Relaxed structures from a DFT study of an adlayer of N(CH3)2 on Ru/Si-terminated CsCl-type RuSi(110)

They can include metastable forms and reference structures, such as a clean host or a free molecule. Learned potentials proposed many of the starting structures, and made any amorphous part.

A slab (C2H6NRu32Si32), relaxed in rev-vdW-DF2 with the first 32 atoms held:
73
Lattice="10.1525 0 0 -3.3842 9.5719 0 0 0 25" pbc="T T F"
Ru 0.846 1.196 6
Si 3.384 1.196 6
Ru 5.922 1.196 6
Si 8.46 1.196 6
Si 0 3.59 6
Ru 2.538 3.59 6
Si 5.076 3.59 6
Ru 7.614 3.59 6
Ru -0.846 5.982 6
Si 1.692 5.982 6
Ru 4.23 5.982 6
Si 6.768 5.982 6
Si -1.692 8.375 6
Ru 0.846 8.375 6
Si 3.384 8.375 6
Ru 5.922 8.375 6
Si 0 0 8.072
Ru 2.538 0 8.072
Si 5.076 0 8.072
Ru 7.614 0 8.072
Ru -0.846 2.393 8.072
Si 1.692 2.393 8.072
Ru 4.23 2.393 8.072
Si 6.768 2.393 8.072
Si -1.692 4.786 8.072
Ru 0.846 4.786 8.072
Si 3.384 4.786 8.072
Ru 5.922 4.786 8.072
Ru -2.538 7.179 8.072
Si 0 7.179 8.072
Ru 2.538 7.179 8.072
Si 5.076 7.179 8.072
Ru 0.838 1.198 10.108
Ru 5.894 1.197 10.077
Ru 2.567 3.555 10.119
Ru 7.634 3.604 10.051
Ru -0.841 5.992 10.087
Ru 4.232 5.969 10.09
Ru 0.843 8.368 10.091
Ru 5.915 8.379 10.085
Si 3.381 1.205 10.214
Si 8.442 1.219 10.202
Si -0.007 3.581 10.187
Si 5.103 3.572 10.198
Si 1.686 5.978 10.178
Si 6.78 5.992 10.166
Si -1.688 8.38 10.176
Si 3.389 8.368 10.172
Ru 7.578 0.023 12.122
Ru 0.827 4.777 12.119
Ru 5.972 4.795 12.101
Ru -2.539 7.207 12.117
Ru 2.544 7.161 12.122
Ru -0.838 9.561 12.133
Si 1.685 9.553 12.145
Ru 9.273 2.398 12.162
Ru 4.266 2.459 12.223
Si 3.357 4.795 12.209
Si 8.452 4.784 12.249
Si 10.133 0.007 12.262
Si 1.681 2.384 12.29
Si -0.013 7.154 12.285
Si 5.074 7.19 12.269
Si 6.752 2.326 12.701
N 5.587 2.384 14.152
H 5.759 4.519 14.304
H 5.595 0.299 14.594
C 5.542 3.634 14.937
C 5.418 1.261 15.091
H 4.544 3.777 15.38
H 4.395 1.265 15.502
H 6.302 3.608 15.739
H 6.142 1.354 15.92

A slab (C2H6NRu32Si32), relaxed in rev-vdW-DF2 with the first 32 atoms held:
73
Lattice="10.1525 0 0 -3.3842 9.5719 0 0 0 25" pbc="T T F"
Ru 0.846 1.196 6
Si 3.384 1.196 6
Ru 5.922 1.196 6
Si 8.46 1.196 6
Si 0 3.59 6
Ru 2.538 3.59 6
Si 5.076 3.59 6
Ru 7.614 3.59 6
Ru -0.846 5.982 6
Si 1.692 5.982 6
Ru 4.23 5.982 6
Si 6.768 5.982 6
Si -1.692 8.375 6
Ru 0.846 8.375 6
Si 3.384 8.375 6
Ru 5.922 8.375 6
Si 0 0 8.072
Ru 2.538 0 8.072
Si 5.076 0 8.072
Ru 7.614 0 8.072
Ru -0.846 2.393 8.072
Si 1.692 2.393 8.072
Ru 4.23 2.393 8.072
Si 6.768 2.393 8.072
Si -1.692 4.786 8.072
Ru 0.846 4.786 8.072
Si 3.384 4.786 8.072
Ru 5.922 4.786 8.072
Ru -2.538 7.179 8.072
Si 0 7.179 8.072
Ru 2.538 7.179 8.072
Si 5.076 7.179 8.072
Ru 4.207 5.958 10.044
Ru 5.946 8.4 10.044
Ru 0.851 1.206 10.094
Ru 5.928 1.19 10.091
Ru 2.533 3.579 10.093
Ru 7.608 3.595 10.091
Ru -0.849 5.982 10.088
Ru 0.849 8.376 10.088
Si 3.381 1.199 10.184
Si 8.461 1.194 10.178
Si 0.004 3.588 10.184
Si 5.076 3.592 10.178
Si 1.693 5.984 10.182
Si 6.735 6.008 10.202
Si -1.693 8.374 10.182
Si 3.418 8.351 10.202
Ru 4.245 2.392 12.124
Ru 9.293 2.396 12.124
Ru 0.854 4.789 12.127
Ru 5.891 4.822 12.131
Ru 2.539 7.183 12.134
Ru 7.615 7.175 12.134
Ru 4.262 9.538 12.13
Ru -0.853 9.571 12.127
Si 5.071 0.007 12.243
Si -1.686 4.78 12.243
Si 1.693 2.394 12.258
Si 6.769 2.394 12.263
Si 3.412 4.831 12.258
Si 0 7.179 12.273
Si 6.743 9.529 12.254
Si 5.075 7.178 12.931
N 5.085 7.187 14.68
H 5.848 5.23 14.828
H 4.318 9.144 14.811
C 5.539 6.064 15.479
C 4.651 8.325 15.47
H 4.734 5.702 16.146
H 6.406 6.346 16.106
H 3.805 8.052 16.129
H 5.475 8.704 16.103

A slab (C2H6NRu32Si32), relaxed in rev-vdW-DF2 with the first 32 atoms held:
73
Lattice="10.1525 0 0 -3.3842 9.5719 0 0 0 25" pbc="T T F"
Ru 0.846 1.196 6
Si 3.384 1.196 6
Ru 5.922 1.196 6
Si 8.46 1.196 6
Si 0 3.59 6
Ru 2.538 3.59 6
Si 5.076 3.59 6
Ru 7.614 3.59 6
Ru -0.846 5.982 6
Si 1.692 5.982 6
Ru 4.23 5.982 6
Si 6.768 5.982 6
Si -1.692 8.375 6
Ru 0.846 8.375 6
Si 3.384 8.375 6
Ru 5.922 8.375 6
Si 0 0 8.072
Ru 2.538 0 8.072
Si 5.076 0 8.072
Ru 7.614 0 8.072
Ru -0.846 2.393 8.072
Si 1.692 2.393 8.072
Ru 4.23 2.393 8.072
Si 6.768 2.393 8.072
Si -1.692 4.786 8.072
Ru 0.846 4.786 8.072
Si 3.384 4.786 8.072
Ru 5.922 4.786 8.072
Ru -2.538 7.179 8.072
Si 0 7.179 8.072
Ru 2.538 7.179 8.072
Si 5.076 7.179 8.072
Ru 2.515 3.565 10.045
Ru 4.253 6.007 10.044
Ru 0.841 1.187 10.093
Ru 5.916 1.202 10.091
Ru 7.611 3.588 10.088
Ru -0.844 5.983 10.088
Ru 0.851 8.369 10.091
Ru 5.927 8.385 10.094
Si 3.384 1.199 10.178
Si 8.464 1.194 10.184
Si 0.001 3.591 10.181
Si 5.043 3.615 10.202
Si 1.726 5.957 10.202
Si 6.768 5.981 10.182
Si -1.695 8.377 10.184
Si 3.385 8.373 10.178
Ru 7.601 0.003 12.124
Ru -0.838 2.395 12.127
Ru 4.2 2.428 12.13
Ru 0.847 4.79 12.134
Ru 5.923 4.781 12.134
Ru 2.569 7.145 12.131
Ru 7.608 7.178 12.127
Ru -0.832 9.57 12.123
Si 6.775 2.387 12.243
Si -0.005 7.185 12.243
Si 0 0 12.258
Si 5.077 0 12.263
Si 1.719 2.438 12.257
Si -1.692 4.786 12.273
Si 5.05 7.135 12.255
Si 3.385 4.786 12.93
N 3.393 4.79 14.679
H 4.158 2.834 14.822
H 2.634 6.75 14.815
C 3.834 3.66 15.476
C 2.948 5.922 15.472
H 3.017 3.29 16.123
H 4.688 3.939 16.122
H 2.086 5.647 16.108
H 3.759 6.288 16.128

A slab (C4H12N2Ru32Si32), relaxed in rev-vdW-DF2 with the first 32 atoms held:
82
Lattice="10.1525 0 0 -3.3842 9.5719 0 0 0 25" pbc="T T F"
Ru 0.846 1.196 6
Si 3.384 1.196 6
Ru 5.922 1.196 6
Si 8.46 1.196 6
Si 0 3.59 6
Ru 2.538 3.59 6
Si 5.076 3.59 6
Ru 7.614 3.59 6
Ru -0.846 5.982 6
Si 1.692 5.982 6
Ru 4.23 5.982 6
Si 6.768 5.982 6
Si -1.692 8.375 6
Ru 0.846 8.375 6
Si 3.384 8.375 6
Ru 5.922 8.375 6
Si 0 0 8.072
Ru 2.538 0 8.072
Si 5.076 0 8.072
Ru 7.614 0 8.072
Ru -0.846 2.393 8.072
Si 1.692 2.393 8.072
Ru 4.23 2.393 8.072
Si 6.768 2.393 8.072
Si -1.692 4.786 8.072
Ru 0.846 4.786 8.072
Si 3.384 4.786 8.072
Ru 5.922 4.786 8.072
Ru -2.538 7.179 8.072
Si 0 7.179 8.072
Ru 2.538 7.179 8.072
Si 5.076 7.179 8.072
Ru 5.94 1.206 10.047
Ru -0.829 5.992 10.047
Ru 0.865 1.164 10.112
Ru 2.533 3.574 10.111
Ru 7.594 3.604 10.075
Ru 4.249 5.95 10.112
Ru 0.826 8.39 10.075
Ru 5.917 8.36 10.111
Si 3.414 1.186 10.195
Si 8.458 1.178 10.18
Si -0.027 3.601 10.194
Si 5.087 3.605 10.191
Si 1.69 5.964 10.18
Si 6.798 5.972 10.196
Si -1.682 8.39 10.191
Si 3.358 8.387 10.194
Ru 4.295 2.395 12.114
Si 6.758 2.363 12.127
Ru 9.253 2.405 12.118
Si -0.01 7.149 12.126
Ru -2.474 7.181 12.114
Ru 2.485 7.191 12.117
Ru 2.557 0.093 12.211
Si 1.634 2.404 12.216
Ru 0.806 4.761 12.152
Ru 5.94 4.879 12.211
Si 5.019 7.19 12.216
Ru 4.191 9.547 12.152
Si 10.123 0.001 12.285
Si 3.353 4.787 12.285
Si 8.407 4.665 12.697
Si 1.641 9.451 12.695
N 3.85 0 14.145
N 7.232 4.786 14.145
H 4.138 2.127 14.267
H 7.513 6.913 14.267
H 7.136 2.711 14.605
H 0.367 7.497 14.602
C 3.863 1.26 14.909
C 7.239 6.046 14.909
C 7.013 3.686 15.096
C 0.249 8.471 15.095
H 2.869 1.47 15.336
H 6.244 6.253 15.333
H 5.996 3.75 15.518
H -0.767 8.537 15.522
H 4.61 1.204 15.724
H 7.985 5.995 15.726
H 7.746 3.744 15.922
H 0.987 8.528 15.917

A slab (C4H12N2Ru32Si32), relaxed in rev-vdW-DF2 with the first 32 atoms held:
82
Lattice="10.1525 0 0 -3.3842 9.5719 0 0 0 25" pbc="T T F"
Ru 0.846 1.196 6
Si 3.384 1.196 6
Ru 5.922 1.196 6
Si 8.46 1.196 6
Si 0 3.59 6
Ru 2.538 3.59 6
Si 5.076 3.59 6
Ru 7.614 3.59 6
Ru -0.846 5.982 6
Si 1.692 5.982 6
Ru 4.23 5.982 6
Si 6.768 5.982 6
Si -1.692 8.375 6
Ru 0.846 8.375 6
Si 3.384 8.375 6
Ru 5.922 8.375 6
Si 0 0 8.072
Ru 2.538 0 8.072
Si 5.076 0 8.072
Ru 7.614 0 8.072
Ru -0.846 2.393 8.072
Si 1.692 2.393 8.072
Ru 4.23 2.393 8.072
Si 6.768 2.393 8.072
Si -1.692 4.786 8.072
Ru 0.846 4.786 8.072
Si 3.384 4.786 8.072
Ru 5.922 4.786 8.072
Ru -2.538 7.179 8.072
Si 0 7.179 8.072
Ru 2.538 7.179 8.072
Si 5.076 7.179 8.072
Ru 7.629 3.6 10.046
Ru 0.851 8.393 10.047
Ru 0.84 1.188 10.125
Ru 5.9 1.21 10.076
Ru 2.523 3.568 10.146
Ru -0.826 5.966 10.076
Ru 4.217 5.965 10.09
Ru 5.919 8.371 10.082
Si 3.373 1.194 10.226
Si 8.44 1.219 10.196
Si 0.001 3.578 10.226
Si 5.099 3.566 10.196
Si 1.662 5.996 10.195
Si 6.77 5.993 10.157
Si -1.664 8.364 10.196
Si 3.393 8.381 10.157
Ru 7.599 0.026 12.118
Ru 5.944 4.792 12.097
Si 8.431 4.768 12.122
Ru -2.509 7.173 12.118
Ru 2.537 7.202 12.097
Si 1.685 9.538 12.122
Ru 4.256 2.439 12.227
Ru 9.249 2.393 12.164
Ru 0.882 4.825 12.227
Si 3.38 4.779 12.173
Ru -0.827 9.517 12.164
Si 1.669 2.361 12.299
Si 5.083 7.189 12.268
Si 6.758 9.557 12.264
Si 6.719 2.272 12.728
Si -0.098 7.092 12.727
N 5.533 2.347 14.172
N 0.369 6 14.172
H 5.728 4.472 14.338
H 2.308 6.893 14.336
H 5.534 0.261 14.587
H -1.598 5.306 14.588
C 5.498 3.588 14.966
C 1.55 6.383 14.965
C 5.342 1.216 15.093
C -0.633 5.442 15.094
H 4.497 3.74 15.403
H 2.029 5.492 15.405
H 4.309 1.21 15.479
H -0.294 4.466 15.479
H 6.247 3.542 15.78
H 1.258 7.076 15.777
H 6.047 1.298 15.941
H -0.79 6.134 15.943

A slab (C4H12N2Ru32Si32), relaxed in rev-vdW-DF2 with the first 32 atoms held:
82
Lattice="10.1525 0 0 -3.3842 9.5719 0 0 0 25" pbc="T T F"
Ru 0.846 1.196 6
Si 3.384 1.196 6
Ru 5.922 1.196 6
Si 8.46 1.196 6
Si 0 3.59 6
Ru 2.538 3.59 6
Si 5.076 3.59 6
Ru 7.614 3.59 6
Ru -0.846 5.982 6
Si 1.692 5.982 6
Ru 4.23 5.982 6
Si 6.768 5.982 6
Si -1.692 8.375 6
Ru 0.846 8.375 6
Si 3.384 8.375 6
Ru 5.922 8.375 6
Si 0 0 8.072
Ru 2.538 0 8.072
Si 5.076 0 8.072
Ru 7.614 0 8.072
Ru -0.846 2.393 8.072
Si 1.692 2.393 8.072
Ru 4.23 2.393 8.072
Si 6.768 2.393 8.072
Si -1.692 4.786 8.072
Ru 0.846 4.786 8.072
Si 3.384 4.786 8.072
Ru 5.922 4.786 8.072
Ru -2.538 7.179 8.072
Si 0 7.179 8.072
Ru 2.538 7.179 8.072
Si 5.076 7.179 8.072
Ru 0.855 1.195 10.086
Ru 5.931 1.196 10.086
Ru 2.53 3.589 10.085
Ru 7.606 3.589 10.085
Ru -0.877 5.991 10.096
Ru 4.199 5.991 10.095
Ru 0.888 8.365 10.078
Ru 5.965 8.366 10.077
Si 3.385 1.198 10.162
Si 8.462 1.198 10.162
Si 0.005 3.587 10.165
Si 5.082 3.587 10.165
Si 1.669 6.011 10.231
Si 6.745 6.011 10.23
Si -1.681 8.351 10.198
Si 3.396 8.351 10.198
Ru -0.842 2.395 12.113
Ru 4.234 2.395 12.113
Ru 0.817 4.785 12.131
Si 3.357 4.765 12.142
Ru 5.893 4.786 12.131
Si 8.433 4.764 12.142
Ru -0.824 9.568 12.098
Ru 4.252 9.568 12.097
Si 5.042 0.006 12.186
Si 10.118 0.006 12.186
Si 1.678 2.375 12.289
Si 6.754 2.375 12.288
Ru -2.544 7.237 12.255
Ru 2.535 7.237 12.255
Si -0.025 7.101 12.695
Si 5.052 7.101 12.696
N -1.184 7.158 14.164
N 3.896 7.16 14.166
H -1.026 9.293 14.307
H 4.052 9.296 14.303
H -1.195 5.073 14.602
H 3.888 5.077 14.609
C -1.206 8.405 14.948
C 3.872 8.409 14.946
C -1.331 6.038 15.107
C 3.748 6.043 15.111
H -2.187 8.54 15.433
H 2.889 8.546 15.429
H 2.741 6.062 15.563
H 7.817 6.059 15.563
H -0.416 8.389 15.723
H 4.66 8.394 15.723
H -0.572 6.115 15.909
H 4.504 6.124 15.915

A slab (C4H12N2Ru32Si32), relaxed in rev-vdW-DF2 with the first 32 atoms held:
82
Lattice="10.1525 0 0 -3.3842 9.5719 0 0 0 25" pbc="T T F"
Ru 0.846 1.196 6
Si 3.384 1.196 6
Ru 5.922 1.196 6
Si 8.46 1.196 6
Si 0 3.59 6
Ru 2.538 3.59 6
Si 5.076 3.59 6
Ru 7.614 3.59 6
Ru -0.846 5.982 6
Si 1.692 5.982 6
Ru 4.23 5.982 6
Si 6.768 5.982 6
Si -1.692 8.375 6
Ru 0.846 8.375 6
Si 3.384 8.375 6
Ru 5.922 8.375 6
Si 0 0 8.072
Ru 2.538 0 8.072
Si 5.076 0 8.072
Ru 7.614 0 8.072
Ru -0.846 2.393 8.072
Si 1.692 2.393 8.072
Ru 4.23 2.393 8.072
Si 6.768 2.393 8.072
Si -1.692 4.786 8.072
Ru 0.846 4.786 8.072
Si 3.384 4.786 8.072
Ru 5.922 4.786 8.072
Ru -2.538 7.179 8.072
Si 0 7.179 8.072
Ru 2.538 7.179 8.072
Si 5.076 7.179 8.072
Ru 0.882 1.172 10.11
Ru 5.943 1.202 10.069
Ru 2.538 3.57 10.088
Ru 7.579 3.615 10.111
Ru -0.864 5.976 10.088
Ru 4.235 5.962 10.075
Ru 0.825 8.373 10.075
Ru 5.92 8.396 10.069
Si 3.416 1.191 10.192
Si 8.449 1.18 10.189
Si -0.011 3.575 10.17
Si 5.097 3.603 10.19
Si 1.69 5.979 10.164
Si 6.753 6.01 10.192
Si -1.687 8.4 10.189
Si 3.392 8.387 10.216
Ru 4.274 2.426 12.111
Ru 9.286 2.365 12.11
Ru 0.827 4.759 12.11
Si 3.354 4.782 12.144
Si 0.007 7.149 12.145
Ru -2.52 7.231 12.111
Ru 2.534 7.174 12.121
Ru 2.596 0.082 12.205
Si 1.646 2.387 12.224
Si 8.47 4.742 12.224
Ru 5.98 4.869 12.205
Ru 4.213 9.549 12.188
Si 6.759 2.375 12.273
Si 6.753 9.557 12.273
Si 5.004 7.159 12.654
Si 1.695 9.495 12.658
N 3.92 0.009 14.128
N 5.468 6.099 14.128
H 4.115 2.148 14.252
H 7.417 7.002 14.256
H 3.519 5.38 14.587
H 0.509 7.504 14.593
C 3.907 1.266 14.897
C 6.654 6.511 14.9
C 4.479 5.575 15.082
C 0.366 8.476 15.083
H 2.921 1.426 15.364
H 7.134 5.638 15.371
H 4.848 4.637 15.531
H -0.646 8.509 15.522
H 4.689 1.247 15.681
H 6.37 7.244 15.68
H 4.304 6.313 15.887
H 1.111 8.56 15.897

A slab (C6H18N3Ru32Si32), relaxed in rev-vdW-DF2 with the first 32 atoms held:
91
Lattice="10.1525 0 0 -3.3842 9.5719 0 0 0 25" pbc="T T F"
Ru 0.846 1.196 6
Si 3.384 1.196 6
Ru 5.922 1.196 6
Si 8.46 1.196 6
Si 0 3.59 6
Ru 2.538 3.59 6
Si 5.076 3.59 6
Ru 7.614 3.59 6
Ru -0.846 5.982 6
Si 1.692 5.982 6
Ru 4.23 5.982 6
Si 6.768 5.982 6
Si -1.692 8.375 6
Ru 0.846 8.375 6
Si 3.384 8.375 6
Ru 5.922 8.375 6
Si 0 0 8.072
Ru 2.538 0 8.072
Si 5.076 0 8.072
Ru 7.614 0 8.072
Ru -0.846 2.393 8.072
Si 1.692 2.393 8.072
Ru 4.23 2.393 8.072
Si 6.768 2.393 8.072
Si -1.692 4.786 8.072
Ru 0.846 4.786 8.072
Si 3.384 4.786 8.072
Ru 5.922 4.786 8.072
Ru -2.538 7.179 8.072
Si 0 7.179 8.072
Ru 2.538 7.179 8.072
Si 5.076 7.179 8.072
Ru 5.935 1.212 10.043
Ru 0.858 1.156 10.079
Ru 2.507 3.593 10.127
Ru 7.608 3.615 10.092
Ru -0.803 5.982 10.07
Ru 4.257 5.954 10.095
Ru 0.828 8.406 10.105
Ru 5.911 8.356 10.104
Si 3.384 1.196 10.209
Si 8.455 1.165 10.156
Si -0.01 3.58 10.206
Si 5.092 3.597 10.173
Si 1.675 5.961 10.198
Si 6.8 5.982 10.177
Si -1.677 8.407 10.19
Si 3.362 8.376 10.174
Si 6.747 2.337 12.12
Ru 9.25 2.333 12.095
Ru 4.274 2.422 12.112
Si 3.416 4.818 12.135
Si -0.005 7.141 12.123
Ru -2.479 7.204 12.1
Ru 2.516 7.167 12.109
Ru 4.16 9.531 12.138
Ru 2.531 0.131 12.245
Ru 0.71 4.726 12.24
Ru 5.949 4.897 12.194
Si 5.044 7.217 12.247
Si 6.735 9.558 12.268
Si 1.717 2.464 12.555
Si 8.39 4.666 12.573
Si 1.641 9.434 12.636
N 1.345 3.497 14.106
N 7.266 4.775 14.091
N 0.52 9.532 14.132
H 7.646 6.89 14.225
H 4.219 2.069 14.293
H -0.529 2.491 14.337
H 3.263 4.348 14.507
H 0.381 7.448 14.547
H 7.064 2.709 14.565
C 4.01 1.185 14.934
C 0.236 3.015 14.944
C 7.335 6.029 14.86
C 6.961 3.695 15.038
C 2.308 4.145 15.01
C 0.334 8.414 15.067
H 6.353 6.278 15.297
H 5.926 3.8 15.41
H 1.899 5.106 15.367
H 3.065 1.373 15.471
H -0.252 3.863 15.456
H -0.647 8.504 15.566
H 4.835 1.101 15.669
H 0.607 2.302 15.707
H -2.067 5.941 15.672
H 1.13 8.424 15.837
H 2.508 3.501 15.887
H 7.647 3.738 15.905

A slab (C6H18N3Ru32Si32), relaxed in rev-vdW-DF2 with the first 32 atoms held:
91
Lattice="10.1525 0 0 -3.3842 9.5719 0 0 0 25" pbc="T T F"
Ru 0.846 1.196 6
Si 3.384 1.196 6
Ru 5.922 1.196 6
Si 8.46 1.196 6
Si 0 3.59 6
Ru 2.538 3.59 6
Si 5.076 3.59 6
Ru 7.614 3.59 6
Ru -0.846 5.982 6
Si 1.692 5.982 6
Ru 4.23 5.982 6
Si 6.768 5.982 6
Si -1.692 8.375 6
Ru 0.846 8.375 6
Si 3.384 8.375 6
Ru 5.922 8.375 6
Si 0 0 8.072
Ru 2.538 0 8.072
Si 5.076 0 8.072
Ru 7.614 0 8.072
Ru -0.846 2.393 8.072
Si 1.692 2.393 8.072
Ru 4.23 2.393 8.072
Si 6.768 2.393 8.072
Si -1.692 4.786 8.072
Ru 0.846 4.786 8.072
Si 3.384 4.786 8.072
Ru 5.922 4.786 8.072
Ru -2.538 7.179 8.072
Si 0 7.179 8.072
Ru 2.538 7.179 8.072
Si 5.076 7.179 8.072
Ru -0.839 6.005 10.035
Ru 4.224 5.96 10.047
Ru 0.825 1.188 10.133
Ru 5.97 1.188 10.083
Ru 2.521 3.565 10.076
Ru 7.628 3.583 10.088
Si 1.699 5.975 10.135
Ru 0.836 8.404 10.09
Ru 5.904 8.379 10.128
Si 3.407 1.186 10.177
Si -0.034 3.597 10.185
Si 5.086 3.61 10.158
Si 6.777 5.976 10.205
Si -1.695 8.374 10.211
Si 3.388 8.382 10.21
Si 8.447 1.182 10.259
Ru 4.253 2.422 12.08
Si 6.746 2.384 12.142
Ru 0.837 4.793 12.084
Ru 5.94 4.815 12.146
Si -0.028 7.121 12.111
Ru 2.51 7.149 12.091
Ru 7.628 7.137 12.147
Si 0.021 -0.001 12.176
Ru 2.559 0.08 12.202
Ru -0.818 2.427 12.23
Si 1.696 2.41 12.172
Si 3.403 4.805 12.26
Ru 4.136 9.528 12.26
Si 5.125 7.193 12.615
Si 1.633 9.485 12.583
Si 8.377 4.713 12.727
N 0.497 9.534 14.101
N 8.822 3.627 14.191
N 4.754 8.198 14.151
H 4.148 2.084 14.275
H 2.807 7.353 14.347
H 0.625 4.468 14.359
H 0.376 7.453 14.539
H 6.744 8.864 14.534
H 6.834 2.991 14.591
C 3.906 1.2 14.9
C -0.147 3.984 14.989
C 3.615 7.773 14.976
C 0.227 8.425 15.027
C 7.795 3.115 15.108
C 5.815 8.63 15.071
H 2.922 1.383 15.365
H 0.306 3.084 15.439
H -0.816 8.475 15.384
H 8.104 2.141 15.524
H 3.205 8.633 15.534
H 5.491 9.526 15.628
H 4.676 1.131 15.694
H 3.926 6.991 15.697
H -0.427 4.688 15.798
H 6.04 7.824 15.796
H 7.642 3.829 15.94
H 0.901 8.482 15.903

A slab (C6H18N3Ru32Si32), relaxed in rev-vdW-DF2 with the first 32 atoms held:
91
Lattice="10.1525 0 0 -3.3842 9.5719 0 0 0 25" pbc="T T F"
Ru 0.846 1.196 6
Si 3.384 1.196 6
Ru 5.922 1.196 6
Si 8.46 1.196 6
Si 0 3.59 6
Ru 2.538 3.59 6
Si 5.076 3.59 6
Ru 7.614 3.59 6
Ru -0.846 5.982 6
Si 1.692 5.982 6
Ru 4.23 5.982 6
Si 6.768 5.982 6
Si -1.692 8.375 6
Ru 0.846 8.375 6
Si 3.384 8.375 6
Ru 5.922 8.375 6
Si 0 0 8.072
Ru 2.538 0 8.072
Si 5.076 0 8.072
Ru 7.614 0 8.072
Ru -0.846 2.393 8.072
Si 1.692 2.393 8.072
Ru 4.23 2.393 8.072
Si 6.768 2.393 8.072
Si -1.692 4.786 8.072
Ru 0.846 4.786 8.072
Si 3.384 4.786 8.072
Ru 5.922 4.786 8.072
Ru -2.538 7.179 8.072
Si 0 7.179 8.072
Ru 2.538 7.179 8.072
Si 5.076 7.179 8.072
Ru 5.936 1.217 10.044
Ru 0.865 1.177 10.108
Ru 2.532 3.586 10.103
Ru 7.65 3.583 10.106
Ru 4.26 5.937 10.105
Ru -0.85 6.004 10.087
Ru 0.836 8.389 10.08
Ru 5.896 8.359 10.078
Si 3.422 1.196 10.17
Si 8.465 1.159 10.18
Si -0.024 3.585 10.225
Si 5.101 3.616 10.179
Si 1.681 5.954 10.157
Si 6.798 5.995 10.19
Si -1.693 8.403 10.204
Si 3.352 8.358 10.172
Si 1.671 2.43 12.131
Ru 4.285 2.443 12.101
Si 6.741 2.397 12.097
Ru 2.484 7.1 12.108
Si -0.037 7.168 12.141
Ru 4.089 9.541 12.122
Ru 2.621 0.113 12.206
Ru 9.227 2.282 12.203
Ru 0.8 4.764 12.16
Ru 6.002 4.9 12.198
Si 5.006 7.203 12.171
Ru -2.558 7.302 12.156
Si 3.393 4.779 12.319
Si 0.191 0.088 12.62
Si 8.464 4.606 12.623
Si 1.669 9.367 12.621
N 3.994 0.009 14.142
N 9.753 1.004 14.136
N 7.316 4.836 14.095
H 4.328 2.132 14.235
H -2.443 6.956 14.203
H 4.489 9.537 14.239
H 1.422 1.992 14.586
H 7.066 2.786 14.557
H 0.406 7.517 14.615
C 7.408 6.093 14.847
C 8.652 0.408 14.9
C 4.185 1.251 14.902
C 0.535 1.599 15.096
C 7.053 3.762 15.057
C 0.389 8.497 15.109
H 6.439 6.347 15.308
H 5.084 1.177 15.545
H 8.161 1.163 15.536
H 3.314 1.461 15.542
H 6.062 3.905 15.523
H 5.641 9.162 15.55
H 0.048 2.436 15.627
H -1.969 6.016 15.635
H -0.587 8.63 15.61
H 0.857 0.845 15.843
H 7.823 3.76 15.854
H 1.185 8.502 15.878

A slab (C6H18N3Ru32Si32), relaxed in rev-vdW-DF2 with the first 32 atoms held:
91
Lattice="10.1525 0 0 -3.3842 9.5719 0 0 0 25" pbc="T T F"
Ru 0.846 1.196 6
Si 3.384 1.196 6
Ru 5.922 1.196 6
Si 8.46 1.196 6
Si 0 3.59 6
Ru 2.538 3.59 6
Si 5.076 3.59 6
Ru 7.614 3.59 6
Ru -0.846 5.982 6
Si 1.692 5.982 6
Ru 4.23 5.982 6
Si 6.768 5.982 6
Si -1.692 8.375 6
Ru 0.846 8.375 6
Si 3.384 8.375 6
Ru 5.922 8.375 6
Si 0 0 8.072
Ru 2.538 0 8.072
Si 5.076 0 8.072
Ru 7.614 0 8.072
Ru -0.846 2.393 8.072
Si 1.692 2.393 8.072
Ru 4.23 2.393 8.072
Si 6.768 2.393 8.072
Si -1.692 4.786 8.072
Ru 0.846 4.786 8.072
Si 3.384 4.786 8.072
Ru 5.922 4.786 8.072
Ru -2.538 7.179 8.072
Si 0 7.179 8.072
Ru 2.538 7.179 8.072
Si 5.076 7.179 8.072
Ru 0.873 1.193 10.042
Ru 5.909 1.192 10.135
Si 0.01 3.587 10.142
Ru 2.554 3.585 10.073
Ru 7.606 3.568 10.086
Ru -0.879 5.989 10.077
Ru 4.228 5.997 10.068
Ru 0.862 8.378 10.077
Ru 5.919 8.367 10.1
Si 3.398 1.2 10.192
Si 8.479 1.161 10.182
Si 5.058 3.614 10.186
Si 1.697 5.991 10.208
Si 6.779 6.011 10.186
Si -1.689 8.39 10.215
Si 3.366 8.367 10.231
Ru 2.573 0.028 12.132
Ru -0.806 2.35 12.079
Si 1.662 2.373 12.121
Ru 0.821 4.788 12.112
Ru 5.968 4.805 12.107
Si 8.465 4.752 12.147
Si 5.052 7.13 12.134
Ru 7.588 0.045 12.212
Si 6.756 2.374 12.176
Ru 4.265 2.477 12.209
Ru 2.522 7.12 12.183
Ru -2.532 7.301 12.215
Si 1.656 9.532 12.272
Si 3.253 4.72 12.67
Si -0.039 7.064 12.666
Si 6.618 9.49 12.689
N 3.762 3.662 14.139
N -1.163 7.171 14.162
N 5.492 9.522 14.194
H 5.685 4.607 14.262
H -0.875 9.293 14.306
H 9.043 2.068 14.371
H 1.822 2.92 14.587
H -1.267 5.092 14.593
H 5.523 7.437 14.592
C 4.937 4.097 14.91
C 8.803 1.184 14.992
C -1.073 8.41 14.952
C 2.784 3.108 15.085
C -1.354 6.06 15.104
C 5.272 8.382 15.093
H 7.788 1.323 15.404
H 5.442 3.233 15.375
H 4.216 8.342 15.412
H 3.158 2.16 15.509
H -2.012 8.597 15.498
H 7.802 6.127 15.574
H 4.636 4.814 15.699
H -0.239 8.345 15.679
H 9.527 1.142 15.831
H 2.605 3.824 15.909
H -0.583 6.096 15.898
H 5.91 8.477 15.993
